Trigonal Hf2Mn3Co from first principles

The starting structure is a guess, made by putting other elements into a known structure and scaling its cell.

How was it computed?
VASP relaxed the cell in PBEsol, with PBE PAW potentials (Mn_pv, Co, Hf_pv), a 500 eV cutoff, Gaussian smearing of 0.1 eV. A copy was also relaxed with the machine-learned potential PET-OMat-S.

Computing times, on virtual CPUs of a shared Intel Xeon server
Method | k-points | One run
PBEsol (VASP) | 10×10×10 | not given
r2SCAN (Quantum ESPRESSO) | 10×10×10 | 17 min on 16 CPUs
PET-OMat-S | n/a | under 1 s on 1 CPU
PBEsol+DMFT (w2dynamics) | 12×12×12 | not given
One run is the wall time to compute the 6-atom cell from scratch, at fixed geometry with those k-points, plus any analysis of its bands, orbitals and charges, which differs between methods. DMFT's k-points and times are for primitive cells, which can have fewer atoms, and one run covers its bands and all the iterations of its loop.

The formation energy's elemental references include antiferromagnetic fcc Mn. The anisotropy is the energy with the spins across an axis, as a mean over such directions, less that with them along it. Here that axis is the crystal's main axis of symmetry. It is the spin-orbit part alone, with no dipolar or shape energy, for a perfectly ordered crystal at 0 K, from the magnetic force theorem on a finer k-mesh than the one listed (in the first method, 17×17×17). In tests on 17 metals, PBEsol gave the measured sign for 16, but came within a factor of two for only 10. Bulk Hf2Mn3Co was computed with parallel spins. At its relaxed geometry under PBEsol, one antiparallel start ends within 15 meV per magnetic atom, so the true order is left open.

What does the calculation predict?
Formation energy (eV/atom): PBEsol gives −0.328, PET-OMat-S gives −0.324
Spin moment per atom (μB): PBEsol gives 0.25
Volume per atom (Å³): PBEsol gives 13.34, PET-OMat-S gives 13.87
Magnetocrystalline anisotropy (positive for an easy axis), in meV/atom: PBEsol gives −0.070

It has no band gap in PBEsol, and the states at the Fermi level are mainly Mn d and Co d. r2SCAN in the program Quantum ESPRESSO disagrees on the spin moment per atom, giving 1.07 μB. GAM in the program VASP disagrees on the spin moment per atom, giving 0.98 μB. Dynamical mean-field theory (PBEsol+DMFT in w2dynamics; U = 7.3 eV and J = 0.88 eV on Co d; U = 6 eV and J = 0.76 eV on Mn d) describes the paramagnet at 600 K. Such results depend on U and J. The paramagnet is a Fermi liquid. It has a mass enhancement of 1.6 and no large unscreened d moment.

What is known of its stability?
At 0 K, PET-OMat-S finds no imaginary vibration in a supercell of 48 atoms.

Where are the atoms?
The crystal is trigonal (R-3m). Its primitive cell in POSCAR format:
Hf2Mn3Co
1.0
2.3726 1.3698 4.1043
-2.3726 1.3698 4.1043
0 -2.7397 4.1043
Mn Co Hf
3 1 2
Direct
0 0 0.5
0.5 0 0
0 0.5 0
0 0 0
0.3773 0.3773 0.3773
0.6227 0.6227 0.6227